Relaxed point defects in Li3Ga5N6 (Cm)

Each is one defect in a periodic cell, named by the atoms that it adds and removes. Nearby atoms may have rearranged, and its site needn't be the most stable one. Unless it was free, the lattice is the bulk crystal's, which may come from another functional.

N in place of one Ga atom (Ga39Li24N49, charge +2), loosely relaxed in r2SCAN:
112
Lattice="-3.7784 6.5024 8.0333 3.7784 6.5024 -8.0333 -11.2237 0 -0.0018" pbc="T T T"
N -7.403 6.544 -7.507
Li -0.067 6.555 -7.315
Ga -5.497 6.488 -7.037
Li 0.939 5.192 -5.567
Li -1.828 6.79 -5.64
Li -4.665 4.615 -5.528
Li -7.582 6.522 -5.463
Li 0.965 7.845 -5.533
Li -4.408 8.469 -5.517
N -2.755 5.005 -4.971
N -8.37 4.827 -4.941
N -5.589 6.522 -4.864
N -8.346 8.208 -4.936
N -0.086 6.534 -4.707
N -2.773 8.109 -4.568
Ga -6.585 4.834 -4.023
Ga -0.958 4.974 -4.032
Ga -3.692 6.536 -4.012
Ga -6.524 8.187 -4.014
Li -9.378 6.51 -3.861
Ga -0.95 8.079 -3.907
Li -3.747 3.223 -3.846
Li -3.74 9.762 -3.776
N -9.347 3.259 -2.155
N -6.59 4.871 -2.089
N -0.981 4.876 -2.092
N -3.757 6.464 -2.061
N -6.569 8.126 -2.079
N -9.341 9.775 -2.143
N -0.934 8.132 -2
N -3.774 3.222 -1.909
N -9.378 6.507 -1.95
N -3.761 9.772 -1.878
Ga -8.424 1.627 -1.669
Ga -5.623 3.227 -1.688
Ga -0.019 3.26 -1.518
Ga -8.468 4.918 -1.458
Ga -5.637 6.491 -1.496
Ga 0.004 6.495 -1.484
Ga -8.453 8.107 -1.458
Ga -2.839 8.156 -1.456
Ga -5.601 9.758 -1.494
Ga 0 9.765 -1.485
Ga -2.825 1.625 -1.434
Ga -2.846 4.827 -1.427
Ga -8.439 11.399 -1.448
Ga -2.835 11.364 -1.425
N -5.854 0.456 0.404
N -11.216 3.24 0.41
N -5.672 6.439 0.423
N -11.264 9.785 0.431
N -7.921 1.646 0.494
N -6.581 1.596 0.549
N -2.766 1.585 0.521
N -5.858 2.838 0.487
N -2.836 4.778 0.535
N -8.45 4.882 0.505
N -11.275 6.488 0.537
Li -3.749 6.473 0.489
N -8.405 8.111 0.51
N -2.812 8.142 0.522
N -5.642 9.819 0.541
N -8.378 11.423 0.515
N -2.818 11.418 0.534
Li -9.277 3.193 0.562
Li -9.356 9.768 0.593
Ga -9.35 6.508 0.94
Ga -0.965 8.19 0.934
Ga -3.703 9.765 0.942
Ga -0.932 1.683 0.971
Ga -3.709 3.14 0.992
Ga -0.964 4.797 0.969
Ga -6.649 4.902 0.987
Ga -6.564 8.069 0.964
Ga -0.956 11.365 0.958
Ga -6.589 11.477 1.033
Li -10.997 3.252 2.337
Li -5.381 6.472 2.327
Li -11.041 9.781 2.329
Li -2.841 7.794 2.448
Li -8.423 8.448 2.444
Li -8.483 4.608 2.472
Li -2.866 5.145 2.463
Li -11.408 6.488 2.542
Li -5.852 3.087 2.567
Li -5.744 9.762 2.568
N -12.141 4.797 3.105
N -6.531 4.91 3.059
N -6.522 8.052 3.088
N -12.153 8.205 3.082
N -3.801 3.229 3.177
N -9.394 6.492 3.177
N -3.793 9.768 3.198
N -9.4 3.247 3.378
N -3.816 6.482 3.43
N -9.423 9.768 3.39
Ga -1.853 3.247 3.917
Ga -7.468 6.497 3.882
Ga -10.342 8.166 3.916
Ga -1.885 9.766 3.879
Ga -10.336 4.817 4.022
Ga -4.74 4.89 4.022
Ga -4.718 8.073 4.029
Li -13.158 6.467 4.186
N -10.362 8.122 5.832
N -7.519 6.503 5.881
N -10.338 4.908 5.974
N -4.744 4.879 5.958
N -4.746 8.137 5.954
N -13.125 6.53 6.144
Ga -9.397 6.555 6.37
Ga -3.776 6.515 6.513

N in place of one Ga atom (Ga39Li24N49, charge -2), loosely relaxed in r2SCAN:
112
Lattice="-3.7784 6.5024 8.0333 3.7784 6.5024 -8.0333 -11.2237 0 -0.0018" pbc="T T T"
N -2.168 6.604 -7.667
N -7.502 6.501 -7.536
Li -0.164 6.591 -7.249
Ga -5.578 6.456 -7.138
Li -1.996 6.79 -5.676
Li 0.895 5.16 -5.579
Li 0.937 7.905 -5.556
Li -4.383 8.229 -5.566
Li -4.679 4.668 -5.55
Li -7.576 6.511 -5.48
N -8.392 4.823 -4.946
N -2.78 4.964 -4.92
N -8.334 8.204 -4.948
N -5.607 6.486 -4.813
N -0.104 6.557 -4.747
N -2.788 8.129 -4.331
Ga -6.567 4.83 -4.006
Ga -0.977 5.001 -4.04
Ga -3.691 6.489 -3.956
Ga -6.495 8.169 -4.03
Li -3.747 3.27 -3.904
Li -9.379 6.508 -3.894
Ga -0.94 8.132 -3.942
Li -3.678 9.781 -3.808
N -9.33 3.246 -2.154
N -6.577 4.887 -2.102
N -0.94 4.887 -2.098
N -6.564 8.134 -2.097
N -9.33 9.754 -2.148
N -3.723 3.247 -2.015
N -3.754 6.447 -2.002
N -9.342 6.489 -1.972
N -0.876 8.134 -2.006
N -3.771 9.801 -1.855
Ga -2.811 8.169 -1.562
Ga -8.387 1.595 -1.495
Ga 0.019 3.255 -1.52
Ga -5.652 6.497 -1.469
Ga 0.046 6.496 -1.49
Ga -8.443 8.1 -1.456
Ga -5.627 9.775 -1.514
Ga 0.015 9.781 -1.488
Ga -8.438 11.393 -1.45
Ga -2.853 1.666 -1.431
Ga -5.562 3.278 -1.443
Ga -2.805 4.801 -1.414
Ga -8.425 4.89 -1.436
Ga -2.843 11.414 -1.447
N -8.202 1.406 0.441
N -11.172 3.217 0.408
N -5.47 3.506 0.434
Li -3.724 6.497 0.368
N -5.649 6.583 0.439
N -11.281 9.792 0.429
N -2.812 1.674 0.529
N -8.361 4.873 0.526
N -2.689 4.872 0.537
N -11.201 6.504 0.538
N -8.413 8.109 0.513
N -2.779 8.152 0.474
N -5.65 9.781 0.526
N -8.435 11.345 0.515
N -2.856 11.44 0.52
Li -9.212 3.129 0.662
Li -9.391 9.736 0.707
Ga -3.714 9.76 0.812
Ga -0.964 1.68 0.937
Ga -0.95 8.178 0.921
N -6.905 1.05 1.003
Ga -3.71 3.318 1.019
Ga -0.869 4.808 0.964
Ga -6.488 4.954 0.996
Ga -9.288 6.478 0.974
Ga -6.572 8.118 0.969
Ga -6.599 11.436 0.985
Ga -1.004 11.358 0.951
Li -6.14 2.553 1.939
Li -10.977 3.217 2.329
Li -5.363 6.546 2.331
Li -11.087 9.781 2.34
Li -2.873 7.835 2.411
Li -8.369 4.554 2.46
Li -2.796 5.223 2.452
Li -8.435 8.416 2.465
Li -11.351 6.518 2.561
Li -5.706 9.781 2.56
N -12.085 4.803 3.082
N -6.528 4.975 3.089
N -6.526 8.092 3.097
N -12.15 8.206 3.08
N -3.716 3.26 3.211
N -9.373 6.516 3.179
N -3.79 9.773 3.216
N -9.361 3.221 3.337
N -9.443 9.776 3.313
N -3.81 6.502 3.43
Ga -13.046 3.263 3.914
Ga -7.449 6.517 3.911
Ga -1.887 9.759 3.908
Ga -10.286 4.809 3.997
Ga -4.756 4.852 3.957
Ga -4.721 8.09 4.042
Ga -10.33 8.214 3.994
Li -13.139 6.527 4.166
N -10.348 4.898 5.918
N -4.751 4.868 5.922
N -7.529 6.529 5.887
N -10.33 8.173 5.894
N -4.741 8.138 5.964
N -13.129 6.496 6.071
Ga -3.765 6.497 6.465
Ga -9.433 6.568 6.505

N in place of one Ga atom (Ga39Li24N49, charge -4), loosely relaxed in r2SCAN:
112
Lattice="-3.7784 6.5024 8.0333 3.7784 6.5024 -8.0333 -11.2237 0 -0.0018" pbc="T T T"
N -1.932 6.548 -7.612
N -7.493 6.535 -7.514
Li -0.09 6.541 -7.13
Ga -5.554 6.592 -6.916
Li 0.951 5.184 -5.563
Li 0.781 8.097 -5.615
Li -7.704 6.531 -5.471
Li -2.05 6.457 -5.4
Li -4.477 4.91 -5.275
N -2.541 4.54 -5.191
N -8.409 4.79 -4.976
N -2.691 8.248 -4.994
N -8.438 8.254 -4.962
N -5.814 6.52 -4.898
N -0.089 6.537 -4.748
Ga -6.582 4.908 -4.063
Ga -6.502 8.187 -4.138
Li -3.757 9.636 -4.055
Ga -0.931 4.942 -4.048
N -3.021 5.337 -3.978
Ga -1.035 8.103 -4.031
Li 1.771 6.626 -3.9
Li -3.936 6.98 -3.95
Li -3.681 3.393 -3.813
N -9.336 3.247 -2.187
N -6.605 8.168 -2.16
N -6.625 4.916 -2.131
N -0.856 4.864 -2.105
N -0.961 8.141 -2.078
N -9.34 9.795 -2.117
N -3.74 9.814 -2.051
N -9.358 6.538 -1.972
Ga -2.86 5.019 -1.931
N -3.83 6.678 -1.905
N -3.789 3.234 -1.789
Ga -5.719 3.264 -1.586
Ga -5.584 9.759 -1.589
Ga -2.815 1.561 -1.5
Ga 0.032 3.26 -1.483
Ga -8.488 4.902 -1.453
Ga -5.666 6.548 -1.54
Ga 0.017 6.52 -1.523
Ga -8.448 8.149 -1.468
Ga -2.847 8.224 -1.47
Ga -0.002 9.768 -1.519
Ga -2.874 11.393 -1.453
Ga -8.459 1.599 -1.441
Ga -8.463 11.451 -1.396
Li -3.75 6.532 0.178
Ga -3.711 3.328 0.294
N -11.252 3.257 0.434
N -5.686 3.284 0.423
N -2.774 4.93 0.401
N -5.699 6.491 0.398
N -5.603 9.716 0.436
N -11.246 9.788 0.41
N -8.431 1.621 0.462
N -2.822 1.629 0.454
N -8.449 4.9 0.515
N -11.232 6.528 0.515
N -8.412 8.152 0.518
N -2.761 8.195 0.512
N -2.829 11.407 0.511
N -8.423 11.471 0.546
Li -9.342 9.838 0.73
Ga -0.992 4.85 0.887
Ga -6.591 4.915 0.936
Ga -6.561 8.065 0.91
Ga -0.93 8.204 0.947
Ga -6.549 11.399 0.917
Ga -0.969 11.36 0.932
Ga -1.001 1.698 0.967
Li -9.347 3.182 0.965
Ga -9.32 6.532 0.979
Ga -3.691 9.769 0.954
Ga -6.652 1.636 1.107
Li -5.339 6.466 2.287
Li -11.03 9.797 2.34
Li -11.144 3.308 2.366
Li -5.525 3.31 2.438
Li -2.98 5.041 2.354
Li -2.827 7.73 2.394
Li -8.421 4.597 2.482
Li -11.371 6.493 2.533
Li -8.3 8.608 2.47
Li -5.566 9.526 2.468
N -12.171 4.849 3.092
N -6.509 4.954 3.056
N -6.477 7.996 3.086
N -12.098 8.198 3.054
N -9.383 6.517 3.161
N -3.712 9.673 3.17
N -9.483 3.311 3.309
N -3.776 3.293 3.382
N -3.796 6.456 3.414
N -9.412 9.815 3.382
Ga -1.895 3.304 3.944
Ga -7.456 6.484 3.861
Ga -1.855 9.72 3.882
Ga -10.361 4.842 4.024
Ga -4.667 8.031 4.029
Ga -10.296 8.192 3.966
Ga -4.732 4.901 4.068
Li -13.15 6.42 4.125
N -7.537 6.505 5.827
N -10.378 8.122 5.88
N -4.722 8.139 5.943
N -10.364 4.909 5.952
N -4.762 4.905 5.996
N -13.152 6.513 6.026
Ga -3.746 6.513 6.549
Ga -9.416 6.543 6.558

N in place of one Ga atom (Ga39Li24N49, charge +1, atomic moments summing to 0.8 μB), loosely relaxed in r2SCAN:
112
Lattice="-3.7784 6.5024 8.0333 3.7784 6.5024 -8.0333 -11.2237 0 -0.0018" pbc="T T T"
N -7.392 6.546 -7.506
Li -0.075 6.553 -7.303
Ga -5.465 6.527 -7.05
Li -1.838 6.821 -5.666
Li 0.941 5.187 -5.563
Li -4.392 8.465 -5.553
Li -4.665 4.621 -5.546
Li -7.561 6.52 -5.464
Li 0.965 7.85 -5.536
N -2.761 5.006 -4.959
N -8.368 4.826 -4.94
N -8.343 8.206 -4.935
N -5.588 6.517 -4.848
N -0.086 6.538 -4.709
N -2.779 8.115 -4.53
Ga -6.573 4.826 -4.017
Ga -0.967 4.981 -4.036
Ga -3.695 6.529 -4.006
Ga -6.512 8.185 -4.016
Li -3.76 3.236 -3.851
Li -9.372 6.508 -3.865
Ga -0.947 8.079 -3.905
Li -3.749 9.761 -3.774
N -9.348 3.251 -2.157
N -6.587 4.865 -2.089
N -0.981 4.877 -2.093
N -3.754 6.463 -2.051
N -6.563 8.125 -2.078
N -9.341 9.77 -2.142
N -9.373 6.505 -1.951
N -0.926 8.131 -1.995
N -3.773 3.221 -1.924
N -3.764 9.773 -1.872
Ga -8.399 1.624 -1.587
Ga -5.628 3.213 -1.621
Ga -0.015 3.258 -1.523
Ga -8.465 4.907 -1.462
Ga -5.64 6.483 -1.495
Ga 0.009 6.49 -1.481
Ga -8.448 8.106 -1.458
Ga -2.836 8.158 -1.461
Ga -5.608 9.768 -1.493
Ga 0.002 9.771 -1.483
Ga -2.829 1.626 -1.441
Ga -2.848 4.816 -1.428
Ga -8.443 11.41 -1.448
Ga -2.842 11.373 -1.427
N -5.834 0.405 0.382
N -11.22 3.239 0.408
N -5.677 6.435 0.424
N -11.264 9.785 0.43
N -7.976 1.643 0.454
N -2.77 1.589 0.519
N -5.839 2.878 0.46
N -2.841 4.772 0.537
N -8.446 4.881 0.503
N -11.275 6.487 0.537
Li -3.751 6.471 0.478
N -8.406 8.109 0.508
N -2.812 8.143 0.52
N -5.647 9.829 0.543
N -8.375 11.431 0.516
N -2.814 11.418 0.534
N -6.585 1.581 0.63
Li -9.277 3.191 0.568
Li -9.351 9.775 0.599
Ga -9.346 6.504 0.946
Ga -0.965 8.19 0.939
Ga -3.707 9.768 0.938
Ga -0.934 1.679 0.967
Ga -3.743 3.137 0.984
Ga -0.969 4.794 0.969
Ga -6.634 4.87 0.978
Ga -6.563 8.071 0.962
Ga -0.949 11.371 0.96
Ga -6.576 11.52 1.023
Li -10.994 3.25 2.335
Li -5.391 6.466 2.325
Li -11.044 9.78 2.328
Li -2.847 7.797 2.444
Li -8.427 8.443 2.442
Li -5.866 3.069 2.545
Li -8.478 4.607 2.469
Li -2.871 5.141 2.462
Li -11.404 6.488 2.544
Li -5.758 9.772 2.563
N -12.14 4.796 3.099
N -6.534 4.905 3.06
N -6.525 8.052 3.082
N -12.154 8.205 3.072
N -3.799 3.227 3.186
N -9.393 6.492 3.168
N -3.795 9.768 3.194
N -9.396 3.247 3.373
N -3.823 6.481 3.421
N -9.424 9.767 3.366
Ga -1.85 3.248 3.917
Ga -7.471 6.493 3.886
Ga -10.342 8.172 3.927
Ga -1.882 9.759 3.889
Ga -10.332 4.817 4.024
Ga -4.746 4.886 4.019
Ga -4.724 8.073 4.024
Li -13.159 6.482 4.185
N -10.355 8.124 5.827
N -7.523 6.504 5.874
N -10.345 4.907 5.965
N -4.748 4.879 5.956
N -4.743 8.132 5.951
N -13.122 6.532 6.123
Ga -9.408 6.562 6.423
Ga -3.761 6.511 6.508

N in place of one Ga atom (Ga39Li24N49, charge -1, atomic moments summing to 0.8 μB), loosely relaxed in r2SCAN:
112
Lattice="-3.7784 6.5024 8.0333 3.7784 6.5024 -8.0333 -11.2237 0 -0.0018" pbc="T T T"
N -2.19 6.657 -7.686
N -7.47 6.518 -7.527
Li -0.141 6.589 -7.26
Ga -5.574 6.444 -7.094
Li -1.95 6.796 -5.662
Li 0.908 5.172 -5.57
Li 0.935 7.908 -5.551
Li -4.678 4.657 -5.538
Li -7.593 6.516 -5.467
Li -4.416 8.281 -5.537
N -8.387 4.824 -4.939
N -2.775 4.979 -4.943
N -8.339 8.209 -4.944
N -5.598 6.496 -4.846
N -0.109 6.559 -4.748
N -2.794 8.121 -4.373
Ga -6.57 4.825 -4.01
Ga -0.971 5.002 -4.038
Ga -3.687 6.496 -3.956
Ga -6.508 8.178 -4.029
Li -3.751 3.259 -3.9
Li -9.386 6.515 -3.883
Ga -0.945 8.132 -3.931
Li -3.685 9.778 -3.796
N -9.331 9.755 -2.151
N -9.32 3.229 -2.146
N -6.568 4.889 -2.104
N -0.935 4.882 -2.099
N -6.563 8.136 -2.098
N -3.725 3.249 -2.01
N -9.343 6.488 -1.965
N -3.749 6.453 -2.013
N -0.884 8.132 -2.003
N -3.762 9.793 -1.855
Ga -8.381 1.574 -1.549
Ga 0.02 3.249 -1.52
Ga -5.563 3.276 -1.454
Ga -5.643 6.501 -1.474
Ga 0.043 6.497 -1.485
Ga -8.444 8.102 -1.456
Ga -2.809 8.165 -1.529
Ga -5.611 9.769 -1.514
Ga 0.014 9.778 -1.488
Ga -8.439 11.386 -1.455
Ga -2.855 1.664 -1.432
Ga -2.806 4.807 -1.421
Ga -8.422 4.889 -1.441
Ga -2.844 11.406 -1.44
N -8.135 1.413 0.426
N -11.173 3.221 0.408
Li -3.723 6.496 0.383
N -5.647 6.57 0.435
N -11.28 9.795 0.43
N -2.809 1.667 0.527
N -5.522 3.433 0.451
N -8.364 4.875 0.518
N -2.709 4.859 0.531
N -11.209 6.5 0.539
N -8.408 8.109 0.51
N -2.783 8.159 0.486
N -5.647 9.801 0.53
N -8.418 11.362 0.514
N -2.843 11.446 0.527
Li -9.217 3.144 0.646
Li -9.385 9.74 0.694
Ga -3.705 9.769 0.847
N -6.87 1.082 0.92
Ga -0.964 1.687 0.941
Ga -0.949 8.178 0.925
Ga -3.729 3.302 1.005
Ga -0.884 4.808 0.965
Ga -6.494 4.941 0.989
Ga -9.292 6.479 0.96
Ga -6.568 8.113 0.971
Ga -6.599 11.419 1.008
Ga -0.99 11.364 0.956
Li -6.125 2.618 2.056
Li -10.986 3.223 2.329
Li -5.366 6.534 2.331
Li -11.085 9.784 2.337
Li -2.806 5.213 2.45
Li -2.869 7.826 2.419
Li -8.378 4.567 2.46
Li -8.433 8.414 2.459
Li -11.36 6.512 2.557
Li -5.706 9.771 2.574
N -12.094 4.801 3.085
N -6.528 4.962 3.087
N -6.525 8.085 3.099
N -12.149 8.206 3.078
N -3.738 3.254 3.208
N -9.376 6.511 3.177
N -3.789 9.776 3.207
N -9.367 3.224 3.332
N -9.442 9.776 3.309
N -3.813 6.495 3.433
Ga -1.84 3.264 3.911
Ga -7.455 6.51 3.908
Ga -1.883 9.755 3.906
Ga -10.294 4.808 3.992
Ga -4.759 4.852 3.967
Ga -4.722 8.083 4.041
Ga -10.327 8.208 3.973
Li -13.146 6.51 4.166
N -10.348 4.888 5.921
N -4.753 4.869 5.933
N -7.539 6.523 5.895
N -10.325 8.175 5.872
N -4.744 8.136 5.964
N -13.132 6.489 6.08
Ga -9.445 6.558 6.448
Ga -3.768 6.497 6.468

N in place of one Ga atom (Ga39Li24N49, charge -3, atomic moments summing to 0.8 μB), loosely relaxed in r2SCAN:
112
Lattice="-3.7784 6.5024 8.0333 3.7784 6.5024 -8.0333 -11.2237 0 -0.0018" pbc="T T T"
N -1.893 6.581 -7.607
N -7.482 6.534 -7.517
Li 0 6.549 -7.4
Ga -5.555 6.589 -6.892
Li 1.083 5.396 -5.652
Li -1.618 6.63 -5.657
Li 0.823 8.137 -5.631
Li -7.682 6.525 -5.472
Li -4.615 4.722 -5.377
N -8.398 4.787 -4.989
N -2.402 4.994 -5.039
N -2.625 8.17 -4.972
N -8.397 8.265 -4.965
N -5.797 6.484 -4.892
N 0.068 6.629 -4.688
Ga -6.59 4.869 -4.052
Ga -0.674 4.992 -4.068
Ga -6.464 8.185 -4.134
N -3.296 4.794 -4.003
Li -3.867 6.8 -4.047
Ga -0.97 8.15 -3.991
Li -3.769 9.562 -4.04
Li -9.364 6.706 -3.864
Li -3.969 3.039 -3.69
N -9.36 3.253 -2.192
N -0.893 4.897 -2.166
N -6.593 8.167 -2.153
N -6.629 4.913 -2.121
N -0.969 8.15 -2.057
N -9.328 9.794 -2.099
Ga -2.884 4.944 -1.964
N -3.805 6.633 -1.973
N -3.763 9.799 -2.044
N -9.365 6.534 -1.95
N -3.84 3.205 -1.743
Ga -5.598 9.768 -1.561
Ga -2.807 1.567 -1.492
Ga -5.767 3.255 -1.54
Ga 0.008 3.28 -1.495
Ga -8.494 4.899 -1.453
Ga -5.656 6.549 -1.541
Ga 0.007 6.532 -1.52
Ga -8.435 8.137 -1.462
Ga -2.863 8.213 -1.471
Ga 0.001 9.772 -1.522
Ga -2.868 11.364 -1.466
Ga -8.494 1.595 -1.428
Ga -8.457 11.454 -1.386
Li -3.745 6.518 0.178
Ga -3.721 3.329 0.319
N -11.246 3.277 0.416
N -2.782 4.925 0.417
N -5.69 6.532 0.403
N -11.244 9.768 0.402
N -8.438 1.612 0.476
N -2.79 1.651 0.454
N -5.703 3.293 0.457
N -8.438 4.89 0.514
N -11.249 6.522 0.507
N -8.413 8.137 0.513
N -2.797 8.2 0.512
N -5.623 9.776 0.502
N -2.807 11.397 0.499
N -8.411 11.457 0.584
Li -9.347 9.807 0.662
Ga -1.002 4.846 0.896
Ga -6.585 4.95 0.942
Ga -9.33 6.51 0.942
Ga -6.567 8.107 0.946
Ga -0.959 8.196 0.928
Ga -0.941 11.346 0.905
Ga -6.549 11.478 0.923
Ga -0.969 1.708 0.968
Li -9.343 3.188 0.967
Ga -3.703 9.787 1.001
Ga -6.679 1.651 1.132
Li -5.335 6.494 2.284
Li -11.059 9.765 2.325
Li -11.12 3.313 2.366
Li -2.978 5.052 2.37
Li -2.835 7.706 2.381
Li -8.457 8.448 2.446
Li -5.532 3.313 2.461
Li -8.405 4.595 2.488
Li -11.381 6.489 2.518
Li -5.713 9.729 2.579
N -12.16 8.178 3.048
N -12.165 4.852 3.1
N -6.503 4.981 3.059
N -6.536 8.082 3.107
N -9.395 6.517 3.17
N -3.749 9.728 3.167
N -9.461 3.309 3.307
N -3.761 3.324 3.399
N -3.815 6.493 3.423
N -9.49 9.733 3.372
Ga -7.462 6.49 3.875
Ga -1.862 9.735 3.869
Ga -1.869 3.313 3.957
Ga -10.352 4.834 4.026
Ga -4.698 8.07 4.019
Ga -10.385 8.16 3.987
Ga -4.729 4.932 4.078
Li -13.157 6.444 4.131
N -7.544 6.502 5.846
N -10.413 8.112 5.903
N -4.732 8.158 5.933
N -10.364 4.913 5.961
N -4.76 4.91 6.001
N -13.158 6.502 6.038
Ga -3.754 6.526 6.543
Ga -9.432 6.547 6.552

Li in place of one N atom (Ga40Li25N47, charge +2), relaxed in r2SCAN:
112
Lattice="-3.7784 6.5024 8.0333 3.7784 6.5024 -8.0333 -11.2237 0 -0.0018" pbc="T T T"
Li 0.018 6.502 -7.679
N -1.875 6.503 -7.633
N -7.5 6.503 -7.518
Ga -5.574 6.502 -7.102
Li -1.635 6.503 -5.721
Li -4.641 4.575 -5.586
Li 0.882 5.002 -5.616
Li 0.883 8.003 -5.615
Li -4.642 8.429 -5.586
Li -7.612 6.503 -5.493
N -8.421 4.844 -4.901
N -2.74 4.966 -4.948
N -2.739 8.038 -4.949
N -8.421 8.162 -4.901
N -5.637 6.502 -4.839
Ga -6.536 4.776 -4.055
Ga -3.714 6.502 -4.125
Ga -6.536 8.229 -4.055
Ga -0.998 4.925 -3.988
Ga -1 8.084 -3.987
Li -3.764 3.223 -3.86
Li 1.651 6.498 -3.934
Li -3.764 9.783 -3.862
Li -7.68 6.501 -2.858
N -3.746 6.503 -2.162
N -9.388 3.235 -2.14
N -6.641 4.922 -2.114
N -0.97 4.884 -2.078
N -6.64 8.083 -2.114
N -0.969 8.122 -2.078
N -9.388 9.77 -2.139
N -9.374 6.502 -1.999
N -3.79 9.734 -1.951
N -3.79 3.27 -1.948
Ga -2.87 1.663 -1.476
Ga -0.038 3.235 -1.503
Ga -5.646 3.265 -1.535
Ga -2.859 4.865 -1.457
Ga -5.584 6.503 -1.479
Ga -0.005 6.502 -1.479
Ga -2.859 8.14 -1.457
Ga -5.645 9.74 -1.535
Ga -0.037 9.772 -1.502
Ga -2.87 11.341 -1.476
Ga -8.485 1.595 -1.446
Ga -8.536 4.827 -1.379
Ga -8.536 8.177 -1.379
Ga -8.484 11.41 -1.446
N -11.296 3.245 0.416
N -5.673 6.503 0.421
N -11.295 9.761 0.417
N -8.425 1.609 0.517
N -2.839 1.642 0.506
N -5.678 3.263 0.499
N -8.45 4.894 0.541
N -2.817 4.872 0.502
N -11.268 6.503 0.525
N -8.45 8.111 0.542
N -2.817 8.133 0.502
N -5.677 9.742 0.499
N -8.424 11.396 0.517
N -2.839 11.362 0.506
Li -3.774 6.502 0.62
Li -9.402 3.238 0.681
Li -9.401 9.767 0.679
Ga -6.579 1.575 0.912
Ga -0.99 1.661 0.925
Ga -3.757 3.271 0.868
Ga -3.757 9.733 0.873
Ga -0.99 11.343 0.926
Ga -6.578 11.429 0.912
Ga -0.983 4.825 0.952
Ga -6.597 4.929 0.958
Ga -9.365 6.502 1.004
Ga -6.597 8.076 0.959
Ga -0.982 8.18 0.952
Li -11.095 3.254 2.337
Li -5.441 6.503 2.345
Li -11.091 9.75 2.336
Li -5.759 3.25 2.545
Li -8.461 4.613 2.478
Li -2.869 5.154 2.46
Li -2.867 7.847 2.459
Li -8.461 8.392 2.479
Li -5.759 9.756 2.547
Li -11.428 6.502 2.565
N -12.173 4.794 3.09
N -6.557 4.944 3.092
N -6.557 8.061 3.093
N -12.173 8.21 3.09
N -3.806 3.23 3.194
N -9.425 6.502 3.192
N -3.806 9.773 3.191
N -9.447 3.269 3.343
N -9.446 9.736 3.345
N -3.842 6.502 3.385
Ga -1.889 3.259 3.936
Ga -7.494 6.502 3.922
Ga -1.889 9.746 3.934
Ga -10.374 4.834 4.018
Ga -4.761 4.933 4.032
Ga -4.76 8.071 4.031
Ga -10.374 8.17 4.018
Li -13.186 6.501 4.178
N -10.389 4.87 5.938
N -4.779 4.872 5.948
N -7.547 6.502 5.893
N -10.39 8.134 5.938
N -4.778 8.134 5.948
N -13.175 6.502 6.089
Ga -9.44 6.502 6.499
Ga -3.798 6.503 6.506

Li in place of one N atom (Ga40Li25N47, charge +4), loosely relaxed in r2SCAN:
112
Lattice="-3.7784 6.5024 8.0333 3.7784 6.5024 -8.0333 -11.2237 0 -0.0018" pbc="T T T"
Li 0.045 6.498 -7.704
N -1.841 6.5 -7.632
N -7.473 6.501 -7.536
Ga -5.538 6.499 -7.135
Li -1.643 6.501 -5.731
Li -4.639 4.565 -5.612
Li 0.952 4.874 -5.622
Li -7.548 6.5 -5.572
Li 0.95 8.126 -5.62
Li -4.643 8.435 -5.613
N -2.683 4.969 -4.957
N -2.682 8.031 -4.958
N -8.4 4.843 -4.906
N -5.592 6.5 -4.859
N -8.399 8.156 -4.907
Ga -3.704 6.501 -4.117
Ga -6.503 4.806 -4.033
Ga -6.505 8.194 -4.032
Ga -1.198 4.501 -3.899
Ga -1.195 8.495 -3.898
Li -3.81 3.13 -3.838
Li -3.806 9.866 -3.843
Li -8.33 6.5 -3.566
Li 0.751 6.49 -3.569
N -3.741 6.501 -2.174
N -9.353 3.243 -2.129
N -6.618 4.907 -2.12
N -0.932 4.902 -2.099
N -6.618 8.092 -2.119
N -0.933 8.101 -2.097
N -9.352 9.756 -2.129
N -9.427 6.5 -2.018
N -3.753 3.269 -1.922
N -3.753 9.73 -1.928
Ga -5.638 3.264 -1.575
Ga -5.637 9.736 -1.576
Ga -8.451 1.588 -1.469
Ga -2.837 1.644 -1.486
Ga 0.016 3.216 -1.486
Ga -5.628 6.5 -1.528
Ga 0.018 9.786 -1.485
Ga -8.452 11.41 -1.468
Ga -2.84 11.354 -1.486
Ga -8.484 4.881 -1.431
Ga -2.865 4.893 -1.441
Ga -8.484 8.119 -1.43
Ga -2.867 8.109 -1.439
Ga -0.009 6.502 -1.339
N -11.28 3.244 0.417
N -5.652 6.499 0.384
N -11.279 9.757 0.417
N -8.398 1.608 0.5
N -2.822 1.631 0.51
N -5.669 3.272 0.46
N -8.447 4.907 0.502
N -2.795 4.879 0.5
N -8.447 8.092 0.503
N -2.795 8.121 0.502
N -5.669 9.729 0.46
N -8.398 11.391 0.501
N -2.822 11.365 0.509
Li -9.371 3.24 0.559
N -11.272 6.5 0.574
Li -9.371 9.757 0.567
Ga -3.75 3.272 0.737
Li -3.769 6.499 0.656
Ga -6.554 1.582 0.842
Ga -3.752 9.725 0.751
Ga -6.554 11.418 0.841
Ga -0.966 1.655 0.916
Ga -6.601 4.947 0.893
Ga -6.601 8.051 0.892
Ga -0.965 11.344 0.913
Ga -0.973 4.804 0.998
Ga -9.349 6.5 1.025
Ga -0.972 8.195 0.997
Li -11.026 3.229 2.329
Li -5.452 6.499 2.309
Li -11.029 9.772 2.331
Li -5.772 3.32 2.416
Li -8.455 4.574 2.43
Li -8.454 8.423 2.431
Li -5.78 9.679 2.417
Li -2.876 5.121 2.462
Li -2.873 7.874 2.463
Li -11.419 6.5 2.582
N -12.157 4.784 3.089
N -6.555 4.945 3.081
N -6.555 8.053 3.081
N -12.156 8.215 3.089
N -3.799 3.248 3.222
N -9.418 6.499 3.18
N -3.8 9.752 3.218
N -9.419 3.253 3.375
N -3.838 6.499 3.353
N -9.419 9.746 3.372
Ga -7.506 6.499 3.899
Ga -13.057 3.269 3.963
Ga -10.349 4.83 4.009
Ga -4.778 4.977 4.031
Ga -4.778 8.021 4.029
Ga -10.348 8.169 4.008
Ga -13.057 9.729 3.962
Li -13.178 6.497 4.163
N -10.36 4.877 5.928
N -4.753 4.865 5.943
N -7.52 6.5 5.881
N -10.359 8.123 5.927
N -4.751 8.134 5.942
N -13.149 6.499 6.072
Ga -9.41 6.5 6.48
Ga -3.764 6.499 6.501
